Relaxed structures from a DFT study of P on Si's site next to interstitial H in Si3N4 (P63/m)

They can include metastable forms and reference structures, such as a clean host or a free molecule. Learned potentials proposed many of the starting structures, and made any amorphous part.

A periodic cell (HN96PSi71, charge +2), relaxed in HSE06:
169
Lattice="0 -13.1593 0 11.3963 -6.5797 0 -3.7988 6.5797 11.6104" pbc="T T T"
N 8.617 -15.335 0.725
Si 5.39 -14.68 0.726
Si 10.015 -14.314 0.724
N 5.211 -12.952 0.731
N 1.368 -11.191 0.724
N 8.967 -11.191 0.726
Si -0.212 -10.481 0.718
Si 7.389 -10.486 0.724
N 0 -8.77 0.713
N 4.816 -8.754 0.727
Si 1.588 -8.095 0.725
Si 9.191 -8.091 0.715
Si 6.212 -7.733 0.719
N 1.407 -6.374 0.727
N 9.01 -6.37 0.716
N 5.169 -4.61 0.725
Si 3.584 -3.904 0.723
N 1.02 -2.172 0.724
N 3.8 -2.191 0.724
Si 2.423 -1.152 0.724
N 7.598 -8.77 0.797
N 10.379 -17.561 2.17
Si 7.81 -15.826 2.176
N 6.226 -15.128 2.179
N 2.397 -13.363 2.177
N 9.986 -13.367 2.178
Si 5.161 -12.012 2.177
Si 9.819 -11.651 2.159
Si 2.199 -11.642 2.177
N 3.793 -10.968 2.181
N 6.569 -10.976 2.19
Si 3.994 -9.257 2.166
N 10.028 -8.555 2.168
N 2.421 -8.547 2.178
N 6.192 -6.778 2.172
Si 1.385 -5.43 2.178
Si 8.978 -5.411 2.161
Si 6.005 -5.041 2.174
N 0.002 -4.389 2.185
N 2.778 -4.401 2.178
N 7.597 -4.383 2.178
Si 0.23 -2.681 2.171
N 8.615 -15.335 3.63
Si 5.397 -14.684 3.631
Si 10.012 -14.315 3.629
N 5.243 -12.943 3.642
N 1.372 -11.188 3.63
N 8.973 -11.202 3.624
Si 7.397 -10.567 3.614
Si -0.214 -10.487 3.627
N -0.006 -8.772 3.632
N 4.808 -8.761 3.628
Si 1.582 -8.098 3.628
Si 9.282 -8.047 3.608
Si 6.129 -7.679 3.611
N 1.402 -6.375 3.631
N 9.012 -6.365 3.619
N 5.166 -4.624 3.633
Si 3.583 -3.904 3.629
N 1.016 -2.168 3.629
N 3.804 -2.189 3.631
Si 2.425 -1.15 3.627
N 7.599 -8.769 3.761
H 7.603 -8.766 4.814
Si 5.154 -12.026 5.097
Si 2.204 -11.64 5.079
N 3.808 -10.964 5.08
Si 3.988 -9.25 5.082
N 2.419 -8.547 5.081
N -1.427 -6.78 5.087
N 6.197 -6.798 5.087
Si 1.38 -5.433 5.083
Si 8.977 -5.421 5.082
Si -1.581 -5.071 5.066
Si 6.005 -5.051 5.085
N -0.011 -4.388 5.094
N 2.769 -4.399 5.08
N 7.597 -4.394 5.081
Si 0.23 -2.679 5.082
Si 7.813 -2.676 5.08
N -1.374 -1.976 5.078
N 6.226 -1.981 5.081
N 2.404 -0.201 5.08
N -1.016 2.163 5.081
N 6.621 -10.978 5.152
N 8.616 -15.34 6.531
N 5.22 -12.968 6.53
N 1.38 -11.185 6.531
N 8.918 -11.164 6.53
Si -0.21 -10.489 6.532
P 7.405 -10.514 6.541
N -0.005 -8.774 6.53
N 4.809 -8.763 6.531
N 7.594 -8.847 6.483
Si 1.583 -8.1 6.535
Si 9.234 -8.092 6.547
Si -1.384 -7.741 6.533
Si 6.171 -7.727 6.548
N 1.403 -6.377 6.533
N 8.981 -6.396 6.529
N 5.162 -4.623 6.532
Si 3.578 -3.909 6.533
N 1.017 -2.165 6.532
N 3.798 -2.197 6.535
Si 5.392 -1.543 6.531
Si 2.426 -1.149 6.532
N 6.617 -10.969 7.906
Si 5.163 -12.02 7.966
N 3.81 -10.965 7.977
Si 3.997 -9.248 7.992
N 2.422 -8.547 7.984
N -1.427 -6.778 7.976
N 6.2 -6.792 7.98
Si 1.378 -5.431 7.984
Si -1.586 -5.064 8.006
Si 6.005 -5.057 7.983
N -0.011 -4.388 7.967
N 2.769 -4.398 7.987
N 7.596 -4.394 7.979
Si 0.224 -2.676 7.985
Si 7.812 -2.679 7.983
N -1.373 -1.984 7.988
N 6.226 -1.981 7.981
N 2.404 -0.202 7.983
Si -2.423 1.151 7.988
Si 2.208 1.52 7.984
N -1.019 2.162 7.977
Si 7.404 -10.469 9.437
N -0.005 -8.772 9.425
N 4.824 -8.762 9.431
N 7.6 -8.766 9.395
Si 1.585 -8.098 9.437
Si -1.384 -7.734 9.434
Si 6.214 -7.731 9.441
N 1.403 -6.373 9.436
N -2.431 -4.61 9.433
N 5.165 -4.618 9.431
Si 3.585 -3.904 9.436
N 1.02 -2.171 9.433
Si -2.203 -1.511 9.442
Si 5.397 -1.521 9.429
Si 2.423 -1.151 9.433
N -2.392 0.204 9.435
N 5.242 0.216 9.416
N 1.374 1.971 9.432
Si -0.214 2.671 9.431
N -2.783 4.405 9.432
N 3.804 -2.188 9.45
Si 5.178 -12 10.874
N 3.799 -10.967 10.88
N 6.577 -10.975 10.863
Si 4.008 -9.252 10.887
N 2.427 -8.546 10.884
N -1.41 -6.783 10.882
N 6.19 -6.784 10.884
Si 1.377 -5.426 10.887
Si -1.589 -5.063 10.893
Si 6.006 -5.06 10.88
N -0.002 -4.385 10.881
N 2.776 -4.395 10.892
N 7.594 -4.387 10.886
Si 0.21 -2.672 10.883
Si 7.811 -2.674 10.884
N -1.375 -1.971 10.885
N 6.222 -1.971 10.884
N 2.4 -0.205 10.886
Si -2.419 1.156 10.888
Si 2.207 1.522 10.884
N -1.02 2.175 10.883

A periodic cell (HN96PSi71), relaxed in HSE06:
169
Lattice="0 -13.1593 0 11.3963 -6.5797 0 -3.7988 6.5797 11.6104" pbc="T T T"
N 8.614 -15.329 0.726
Si 5.391 -14.68 0.723
Si 10.017 -14.312 0.721
N 5.183 -12.964 0.718
N 1.367 -11.194 0.724
N 8.979 -11.179 0.729
Si -0.213 -10.483 0.719
Si 7.389 -10.484 0.738
N -0.002 -8.772 0.711
N 4.828 -8.759 0.727
Si 1.588 -8.102 0.705
Si 6.235 -7.735 0.741
N 1.405 -6.379 0.714
N 8.986 -6.347 0.742
N 5.165 -4.609 0.722
Si 3.58 -3.91 0.721
N 1.073 -2.22 0.712
N 3.807 -2.199 0.727
Si 2.436 -1.156 0.722
N 7.629 -8.769 0.769
Si 9.215 -8.061 0.806
N 10.369 -17.549 2.171
Si 7.802 -15.811 2.179
N 6.225 -15.11 2.18
N 2.38 -13.371 2.179
N 9.986 -13.368 2.175
Si 5.159 -12.022 2.173
Si 2.199 -11.643 2.179
Si 9.794 -11.648 2.181
N 3.789 -10.972 2.173
N 6.575 -11.042 2.165
Si 3.998 -9.256 2.171
N 2.415 -8.551 2.16
N 10.174 -8.38 2.243
N 6.176 -6.775 2.181
Si 1.377 -5.441 2.17
Si 8.944 -5.376 2.169
Si 5.986 -5.058 2.179
N -0.01 -4.402 2.168
N 2.774 -4.416 2.172
N 7.57 -4.364 2.188
Si 0.273 -2.712 2.162
N 8.611 -15.324 3.631
Si 5.388 -14.677 3.635
Si 10.017 -14.312 3.628
N 5.177 -12.961 3.632
N 1.377 -11.169 3.629
N 8.959 -11.2 3.628
Si -0.213 -10.484 3.627
Si 7.353 -10.545 3.63
N 7.437 -8.857 3.63
N -0.003 -8.771 3.625
N 4.768 -8.741 3.626
H 8.374 -8.505 3.633
Si 1.59 -8.106 3.622
Si 6.176 -7.733 3.628
N 1.404 -6.381 3.626
N 8.997 -6.346 3.627
N 5.154 -4.609 3.629
Si 3.571 -3.908 3.629
N 1.102 -2.277 3.629
N 3.808 -2.199 3.631
Si 2.436 -1.158 3.63
P -0.961 -0.722 3.628
N -1.223 -1.801 5.014
Si 5.159 -12.023 5.092
Si 2.199 -11.643 5.079
N 3.789 -10.972 5.088
N 6.575 -11.042 5.095
Si 3.999 -9.257 5.082
N 2.416 -8.552 5.083
N -1.411 -6.788 5.081
N 6.175 -6.775 5.075
Si 1.377 -5.44 5.082
Si 8.944 -5.376 5.086
Si -1.602 -5.068 5.075
Si 5.986 -5.058 5.079
N -0.01 -4.401 5.086
N 2.774 -4.415 5.085
N 7.57 -4.364 5.069
Si 0.273 -2.712 5.095
Si 7.801 -2.652 5.082
N 6.224 -1.951 5.09
N 2.381 -0.212 5.081
N -1.028 2.19 5.082
N 8.612 -15.328 6.535
N 5.184 -12.965 6.548
N 1.367 -11.195 6.533
N 8.979 -11.177 6.527
Si -0.212 -10.484 6.534
Si 7.388 -10.484 6.52
N -0.003 -8.771 6.537
N 4.83 -8.761 6.526
N 7.629 -8.769 6.489
Si 1.588 -8.101 6.534
Si 9.216 -8.062 6.451
Si -1.38 -7.732 6.534
Si 6.235 -7.735 6.515
N 1.405 -6.378 6.536
N 8.985 -6.348 6.513
N 5.165 -4.609 6.535
Si 3.581 -3.91 6.537
N 1.073 -2.219 6.545
N 3.808 -2.199 6.537
Si 2.437 -1.156 6.538
Si 5.391 -1.522 6.551
N -1.358 -1.947 7.93
Si 5.178 -12.007 7.989
N 3.8 -10.965 7.987
N 6.581 -10.984 7.976
Si 4.018 -9.251 7.98
N 2.431 -8.549 7.982
N -1.41 -6.78 7.982
N 6.197 -6.787 7.973
Si 1.379 -5.427 7.987
Si -1.588 -5.056 7.981
Si 6.006 -5.063 7.981
N 0.001 -4.385 7.987
N 2.783 -4.412 7.991
N 7.595 -4.383 7.979
Si 0.221 -2.671 7.979
Si 7.807 -2.67 7.988
N 6.226 -1.966 8.007
N 2.395 -0.206 7.987
Si -2.424 1.158 7.977
Si 2.21 1.519 7.983
N -1.021 2.175 7.982
Si 7.387 -10.485 9.427
N 0.002 -8.773 9.434
N 4.823 -8.752 9.433
N 7.605 -8.772 9.415
Si 1.593 -8.099 9.433
Si -1.378 -7.731 9.434
Si 6.225 -7.731 9.426
N 1.408 -6.375 9.436
N -2.424 -4.607 9.432
N 5.174 -4.612 9.435
Si 3.59 -3.909 9.441
N 1.022 -2.171 9.433
Si -2.199 -1.52 9.397
Si 2.426 -1.153 9.441
N -2.392 0.203 9.42
N 5.21 0.206 9.445
N 1.373 1.965 9.434
Si -0.21 2.671 9.432
N -2.779 4.408 9.435
N 3.805 -2.194 9.452
Si 5.396 -1.519 9.471
Si 5.175 -12 10.888
N 3.796 -10.962 10.888
N 6.578 -10.982 10.88
Si 4.012 -9.249 10.882
N 2.43 -8.546 10.884
N -1.409 -6.783 10.885
N 6.191 -6.783 10.881
Si 1.378 -5.425 10.887
Si -1.59 -5.058 10.884
Si 6.01 -5.058 10.886
N 0.001 -4.384 10.885
N 2.783 -4.404 10.894
N 7.599 -4.387 10.877
Si 0.217 -2.67 10.883
Si 7.817 -2.673 10.889
N -1.37 -1.968 10.863
N 6.238 -1.948 10.937
N 2.4 -0.208 10.894
Si -2.42 1.149 10.874
Si 2.208 1.516 10.887
N -1.017 2.165 10.879

A periodic cell (HN96PSi71, charge -2), relaxed in HSE06:
169
Lattice="0 -13.1593 0 11.3963 -6.5797 0 -3.7988 6.5797 11.6104" pbc="T T T"
N 8.619 -15.328 0.721
Si 5.393 -14.682 0.725
Si 10.018 -14.302 0.728
N 5.187 -12.964 0.715
N 1.363 -11.194 0.728
N 8.945 -11.234 0.714
Si -0.221 -10.485 0.726
Si 7.383 -10.488 0.727
N -0.001 -8.771 0.716
N 4.814 -8.76 0.73
N 7.589 -8.781 0.699
Si 1.59 -8.104 0.728
Si 6.228 -7.741 0.729
N 1.424 -6.384 0.735
N 9.005 -6.382 0.703
N 5.177 -4.602 0.719
Si 3.59 -3.908 0.73
N 1.064 -2.212 0.715
N 3.81 -2.195 0.731
Si 2.418 -1.166 0.73
Si 9.219 -8.132 0.764
N 10.023 -8.721 2.054
N 10.364 -17.543 2.172
Si 7.814 -15.832 2.176
N 6.234 -15.116 2.173
N 2.379 -13.373 2.185
N 9.987 -13.352 2.171
Si 5.162 -12.021 2.171
Si 2.185 -11.649 2.189
Si 9.815 -11.605 2.172
N 3.783 -10.978 2.177
N 6.57 -11.034 2.162
Si 4.006 -9.261 2.181
N 2.424 -8.556 2.178
N 6.164 -6.781 2.171
Si 1.397 -5.438 2.188
Si 8.962 -5.439 2.159
Si 6.008 -5.059 2.177
N 0.028 -4.428 2.186
N 2.812 -4.437 2.179
N 7.588 -4.377 2.154
Si 0.167 -2.688 2.162
H 8.426 -8.516 3.38
N 8.613 -15.318 3.622
Si 5.4 -14.685 3.631
Si 10.011 -14.297 3.621
N 5.191 -12.963 3.627
N 1.357 -11.157 3.634
N 8.952 -11.229 3.631
Si 7.371 -10.525 3.62
Si -0.24 -10.445 3.637
N 4.791 -8.75 3.632
N 7.488 -8.843 3.608
N 0.006 -8.739 3.61
Si 1.599 -8.099 3.633
Si 6.216 -7.735 3.624
N 1.44 -6.381 3.642
N 8.929 -6.321 3.599
N 5.189 -4.599 3.635
Si 3.596 -3.91 3.632
N 1.098 -2.311 3.622
N 3.813 -2.196 3.63
Si 2.405 -1.185 3.627
P -0.888 -0.347 4.207
Si 5.159 -12.016 5.077
Si 2.18 -11.648 5.077
N 3.779 -10.975 5.082
N 6.568 -11.018 5.084
Si 4.007 -9.259 5.082
N 2.423 -8.552 5.093
N -1.407 -6.787 5.085
N 6.163 -6.784 5.077
Si 9.078 -5.465 5.103
Si 1.388 -5.429 5.084
Si -1.6 -5.067 5.072
Si 6.043 -5.056 5.084
N -0.007 -4.411 5.099
N 2.795 -4.421 5.086
N 7.624 -4.398 5.118
Si 0.241 -2.708 5.075
Si 7.839 -2.702 5.087
N 6.248 -1.967 5.075
N -1.243 -1.834 5.124
N 2.382 -0.216 5.077
N -1.101 2.405 5.103
N 8.611 -15.307 6.548
N 5.19 -12.96 6.527
N 1.345 -11.191 6.53
N 8.973 -11.185 6.53
Si 7.384 -10.483 6.517
Si -0.231 -10.442 6.539
N 4.83 -8.763 6.53
N 7.614 -8.777 6.522
Si 1.6 -8.086 6.542
Si 9.204 -8.065 6.523
Si -1.381 -7.722 6.54
Si 6.238 -7.729 6.519
N 1.423 -6.368 6.538
N 5.179 -4.608 6.533
Si 3.597 -3.91 6.532
N 1.076 -2.234 6.546
N 3.815 -2.196 6.524
Si 5.403 -1.522 6.519
Si 2.43 -1.166 6.53
N 0.014 -8.737 6.574
N 8.897 -6.367 6.611
Si 5.171 -12.005 7.972
N 3.789 -10.965 7.971
N 6.576 -10.986 7.974
Si 4.019 -9.253 7.979
N 2.438 -8.542 7.989
N -1.409 -6.774 7.993
N 6.174 -6.785 7.982
Si 1.382 -5.421 7.985
Si -1.59 -5.052 7.984
Si 6.004 -5.057 7.985
N 0.001 -4.386 7.993
N 2.788 -4.411 7.985
N 7.582 -4.364 8.023
Si 0.217 -2.669 7.982
Si 7.805 -2.656 7.994
N -1.364 -1.964 7.994
N 6.224 -1.954 7.973
N 2.382 -0.205 7.978
Si -2.447 1.166 8.012
Si 2.195 1.519 7.975
N -1.033 2.187 7.993
Si 7.382 -10.483 9.428
N 0.002 -8.77 9.446
N 4.825 -8.76 9.432
N 7.601 -8.771 9.426
Si 1.592 -8.099 9.437
Si -1.382 -7.731 9.442
Si 6.223 -7.73 9.429
N 1.406 -6.376 9.432
N -2.43 -4.61 9.436
N 5.162 -4.617 9.436
Si 3.585 -3.905 9.437
N 1.019 -2.175 9.44
N 3.794 -2.191 9.417
Si -2.203 -1.513 9.435
Si 5.388 -1.513 9.425
Si 2.418 -1.152 9.434
N 5.193 0.211 9.417
N 1.369 1.971 9.431
Si -0.219 2.673 9.44
N -2.779 4.413 9.441
N -2.393 0.211 9.462
N 6.22 -1.955 10.847
Si 5.179 -12.019 10.881
N 3.8 -10.967 10.871
N 6.576 -10.982 10.876
Si 4.017 -9.257 10.884
N 2.434 -8.546 10.883
N -1.404 -6.782 10.892
N 6.197 -6.786 10.878
Si 1.373 -5.428 10.884
Si -1.596 -5.062 10.89
Si 6.003 -5.06 10.888
N -0.006 -4.388 10.886
N 2.77 -4.408 10.881
N 7.592 -4.384 10.899
Si 0.212 -2.673 10.89
Si 7.794 -2.66 10.901
N -1.374 -1.975 10.888
N 2.38 -0.204 10.883
Si -2.426 1.158 10.906
Si 2.21 1.519 10.883
N -1.015 2.168 10.892

A periodic cell (HN96PSi71, charge +2), relaxed in DD-r2SCAN (24.8% exact exchange):
169
Lattice="0 -13.1054 0 11.3496 -6.5527 0 -3.7832 6.5527 11.5686" pbc="T T T"
N 8.58 -15.274 0.723
Si 5.367 -14.618 0.723
Si 9.973 -14.258 0.722
N 5.19 -12.897 0.729
N 1.364 -11.147 0.722
N 8.933 -11.147 0.724
Si -0.208 -10.44 0.716
Si 7.361 -10.444 0.722
N 0 -8.735 0.711
N 4.794 -8.72 0.725
Si 1.581 -8.06 0.723
Si 9.152 -8.056 0.713
Si 6.185 -7.704 0.717
N 1.401 -6.346 0.725
N 8.973 -6.342 0.714
N 5.15 -4.593 0.723
Si 3.572 -3.889 0.721
N 1.014 -2.165 0.722
N 3.785 -2.183 0.722
Si 2.412 -1.15 0.721
N 7.567 -8.734 0.793
N 10.338 -17.489 2.163
Si 7.776 -15.761 2.169
N 6.198 -15.065 2.171
N 2.387 -13.311 2.17
N 9.945 -13.315 2.17
Si 5.141 -11.961 2.17
Si 2.19 -11.598 2.169
Si 9.78 -11.606 2.152
N 3.777 -10.924 2.173
N 6.544 -10.93 2.183
Si 3.975 -9.22 2.159
N 2.409 -8.512 2.171
N 9.985 -8.52 2.161
N 6.167 -6.753 2.165
Si 1.382 -5.406 2.171
Si 8.942 -5.387 2.153
Si 5.981 -5.023 2.166
N 0.002 -4.372 2.177
N 2.769 -4.382 2.171
N 7.565 -4.366 2.17
Si 0.226 -2.671 2.163
N 8.578 -15.274 3.618
Si 5.374 -14.622 3.618
Si 9.97 -14.259 3.616
N 5.221 -12.888 3.629
N 8.938 -11.157 3.612
N 1.368 -11.144 3.617
Si 7.369 -10.526 3.601
Si -0.21 -10.445 3.614
N -0.006 -8.737 3.619
N 4.787 -8.727 3.615
Si 1.575 -8.063 3.615
Si 9.243 -8.012 3.595
Si 6.102 -7.65 3.598
N 1.396 -6.347 3.619
N 8.974 -6.338 3.607
N 5.147 -4.607 3.62
Si 3.571 -3.889 3.616
N 1.01 -2.162 3.617
N 3.788 -2.18 3.618
Si 2.414 -1.148 3.615
N 7.567 -8.734 3.744
H 7.571 -8.73 4.79
Si -1.574 -5.053 5.049
Si 5.135 -11.975 5.078
Si 2.196 -11.596 5.061
N 3.793 -10.921 5.062
N 6.596 -10.931 5.133
Si 3.969 -9.214 5.064
N 2.408 -8.512 5.063
N -1.421 -6.755 5.069
N 6.172 -6.773 5.069
Si 1.376 -5.409 5.065
Si 8.941 -5.398 5.064
Si 5.981 -5.033 5.067
N -0.011 -4.371 5.076
N 2.76 -4.381 5.062
N 7.566 -4.377 5.063
Si 0.227 -2.668 5.064
Si 7.778 -2.666 5.062
N -1.371 -1.968 5.06
N 6.198 -1.972 5.063
N 2.394 -0.204 5.062
N -1.011 2.155 5.063
N 8.579 -15.28 6.508
N 5.198 -12.912 6.507
N 1.376 -11.141 6.508
N 8.883 -11.12 6.507
P 7.377 -10.471 6.518
Si -0.207 -10.447 6.509
N 7.563 -8.811 6.461
N -0.005 -8.739 6.507
N 4.788 -8.729 6.508
Si 1.576 -8.065 6.511
Si 9.195 -8.057 6.524
Si -1.38 -7.712 6.51
Si 6.144 -7.698 6.525
N 8.944 -6.368 6.506
N 1.397 -6.349 6.51
N 5.143 -4.606 6.509
Si 3.566 -3.895 6.51
N 1.011 -2.159 6.508
N 3.782 -2.188 6.512
Si 5.369 -1.534 6.508
Si 2.414 -1.148 6.509
Si 5.144 -11.969 7.938
N 3.795 -10.921 7.949
N 6.592 -10.923 7.878
N -1.421 -6.753 7.947
N -0.011 -4.371 7.939
N -1.013 2.153 7.949
Si 3.978 -9.211 7.963
N 2.41 -8.512 7.956
N 6.174 -6.767 7.952
Si 1.374 -5.408 7.956
Si -1.579 -5.047 7.977
Si 5.981 -5.039 7.955
N 2.76 -4.38 7.958
N 7.564 -4.376 7.95
Si 0.221 -2.665 7.957
Si 7.777 -2.668 7.954
N -1.37 -1.975 7.959
N 6.198 -1.972 7.952
N 2.394 -0.204 7.954
Si -2.411 1.148 7.959
Si 2.2 1.511 7.955
Si 7.376 -10.427 9.404
N -0.005 -8.737 9.392
N 4.802 -8.728 9.397
N 7.569 -8.731 9.362
Si 1.577 -8.063 9.404
Si -1.38 -7.705 9.4
Si 6.186 -7.702 9.407
N 1.397 -6.345 9.403
N -2.419 -4.593 9.4
N 5.146 -4.601 9.397
Si 3.573 -3.889 9.402
N 1.014 -2.165 9.399
N 3.788 -2.179 9.416
Si -2.195 -1.503 9.408
Si 5.374 -1.513 9.395
Si 2.411 -1.149 9.4
N -2.382 0.205 9.401
N 5.22 0.216 9.383
N 1.371 1.961 9.399
Si -0.21 2.659 9.398
N -2.773 4.385 9.399
Si 5.159 -11.95 10.836
N 3.784 -10.923 10.841
N 6.552 -10.929 10.824
Si 3.989 -9.214 10.848
N 2.415 -8.511 10.845
N -1.404 -6.758 10.843
N 6.164 -6.76 10.846
Si 1.374 -5.402 10.848
Si 5.982 -5.043 10.842
N -0.003 -4.368 10.843
N 7.563 -4.369 10.848
Si 0.207 -2.662 10.844
Si 7.776 -2.663 10.845
N -1.371 -1.963 10.846
N 6.194 -1.963 10.845
N 2.39 -0.207 10.847
Si -2.408 1.153 10.849
Si 2.199 1.512 10.845
N -1.014 2.166 10.844
Si -1.582 -5.046 10.854
N 2.767 -4.377 10.853

A periodic cell (HN96PSi71), relaxed in DD-r2SCAN (24.8% exact exchange):
169
Lattice="0 -13.1054 0 11.3496 -6.5527 0 -3.7832 6.5527 11.5686" pbc="T T T"
N 8.577 -15.268 0.723
Si 5.367 -14.618 0.721
Si 9.975 -14.256 0.718
N 5.161 -12.909 0.716
N 1.363 -11.15 0.722
N 8.945 -11.135 0.727
Si -0.209 -10.442 0.717
Si 7.361 -10.443 0.736
N -0.002 -8.736 0.709
N 4.806 -8.725 0.724
Si 1.581 -8.067 0.703
Si 6.207 -7.706 0.738
N 1.399 -6.352 0.712
N 8.951 -6.32 0.74
N 5.147 -4.592 0.72
Si 3.569 -3.896 0.719
N 1.065 -2.213 0.71
N 3.791 -2.191 0.725
Si 2.423 -1.154 0.72
N 7.597 -8.734 0.767
Si 9.176 -8.027 0.804
N 10.327 -17.475 2.164
Si 7.767 -15.746 2.171
N 6.197 -15.048 2.172
N 2.37 -13.32 2.172
N 9.945 -13.316 2.167
Si 5.139 -11.972 2.165
Si 2.19 -11.599 2.172
Si 9.756 -11.603 2.173
N 6.551 -10.996 2.157
N 3.773 -10.928 2.165
Si 3.98 -9.219 2.163
N 2.403 -8.516 2.153
N 10.13 -8.348 2.237
N 6.151 -6.75 2.173
Si 1.374 -5.418 2.162
Si 8.908 -5.352 2.16
Si 5.962 -5.04 2.17
N -0.009 -4.385 2.16
N 2.766 -4.398 2.164
N 7.539 -4.347 2.18
Si 0.27 -2.703 2.156
N 8.574 -15.263 3.618
Si 5.365 -14.614 3.622
Si 9.974 -14.256 3.615
N 5.156 -12.906 3.619
N 8.925 -11.155 3.615
N 1.374 -11.124 3.616
Si 7.326 -10.503 3.617
Si -0.21 -10.441 3.614
N 7.405 -8.822 3.617
N -0.003 -8.735 3.612
N 4.747 -8.707 3.613
H 8.338 -8.472 3.619
Si 1.583 -8.072 3.609
Si 6.149 -7.703 3.615
N 1.399 -6.354 3.613
N 8.96 -6.316 3.614
N 5.136 -4.592 3.616
Si 3.56 -3.894 3.616
N 1.098 -2.273 3.616
N 3.793 -2.191 3.618
Si 2.425 -1.158 3.617
P -0.964 -0.719 3.615
N -1.219 -1.795 4.994
Si 5.14 -11.973 5.074
Si 2.191 -11.599 5.06
N 6.551 -10.996 5.076
N 3.774 -10.928 5.069
Si 3.98 -9.219 5.063
N 2.404 -8.516 5.065
N -1.405 -6.762 5.062
N 6.15 -6.75 5.057
Si 1.374 -5.417 5.063
Si 8.908 -5.352 5.068
Si -1.594 -5.049 5.057
Si 5.962 -5.04 5.061
N -0.009 -4.385 5.068
N 2.766 -4.397 5.067
N 7.538 -4.347 5.051
Si 0.27 -2.702 5.075
Si 7.766 -2.641 5.064
N 6.196 -1.943 5.072
N 2.371 -0.215 5.062
N -1.023 2.183 5.064
Si 9.176 -8.027 6.427
N 8.574 -15.267 6.512
N 5.163 -12.91 6.524
N 1.363 -11.152 6.509
N 8.945 -11.133 6.503
Si -0.209 -10.442 6.51
Si 7.361 -10.443 6.497
N -0.003 -8.736 6.513
N 4.808 -8.727 6.502
N 7.597 -8.734 6.465
Si 1.581 -8.066 6.51
Si -1.377 -7.703 6.51
Si 6.208 -7.706 6.492
N 1.399 -6.35 6.513
N 8.949 -6.32 6.489
N 5.147 -4.592 6.512
Si 3.569 -3.895 6.514
N 1.066 -2.212 6.521
N 3.792 -2.191 6.514
Si 5.368 -1.514 6.528
Si 2.424 -1.154 6.514
N 6.557 -10.938 7.948
N 6.172 -6.762 7.944
N 7.564 -4.366 7.95
N -1.355 -1.939 7.901
Si -2.412 1.154 7.948
Si 5.159 -11.957 7.96
N 3.785 -10.921 7.959
Si 3.999 -9.214 7.951
N 2.418 -8.514 7.953
N -1.404 -6.756 7.954
Si 1.375 -5.403 7.958
Si -1.58 -5.038 7.952
Si 5.983 -5.045 7.952
N 0.001 -4.368 7.958
N 2.773 -4.393 7.963
Si 0.217 -2.66 7.95
Si 7.773 -2.659 7.96
N 6.198 -1.958 7.978
N 2.385 -0.208 7.958
Si 2.202 1.509 7.954
N -1.015 2.167 7.953
Si 7.36 -10.443 9.394
N 0.001 -8.738 9.4
N 4.801 -8.718 9.399
N 7.573 -8.737 9.381
Si 1.586 -8.064 9.399
Si -1.374 -7.702 9.4
Si 6.198 -7.702 9.392
N 1.403 -6.347 9.402
N -2.412 -4.59 9.398
N 5.155 -4.595 9.401
Si 3.578 -3.894 9.407
N 1.016 -2.164 9.399
N 3.789 -2.186 9.419
Si -2.191 -1.512 9.363
Si 5.373 -1.511 9.437
Si 2.414 -1.151 9.407
N -2.382 0.203 9.386
N 5.188 0.206 9.411
N 1.37 1.955 9.4
Si -0.207 2.659 9.398
N -2.77 4.388 9.402
Si 5.156 -11.95 10.849
N 3.781 -10.918 10.849
N 6.553 -10.936 10.841
Si 3.993 -9.212 10.843
N 2.418 -8.511 10.845
N -1.403 -6.758 10.846
N 6.166 -6.758 10.842
Si 1.375 -5.402 10.848
Si -1.582 -5.041 10.846
Si 5.986 -5.041 10.846
N 0 -4.367 10.846
N 7.568 -4.37 10.838
Si 0.213 -2.659 10.844
N -1.366 -1.959 10.823
Si -2.408 1.146 10.835
Si 2.2 1.507 10.848
N -1.011 2.157 10.839
N 2.773 -4.385 10.855
Si 7.782 -2.662 10.851
N 6.21 -1.94 10.899
N 2.39 -0.21 10.855
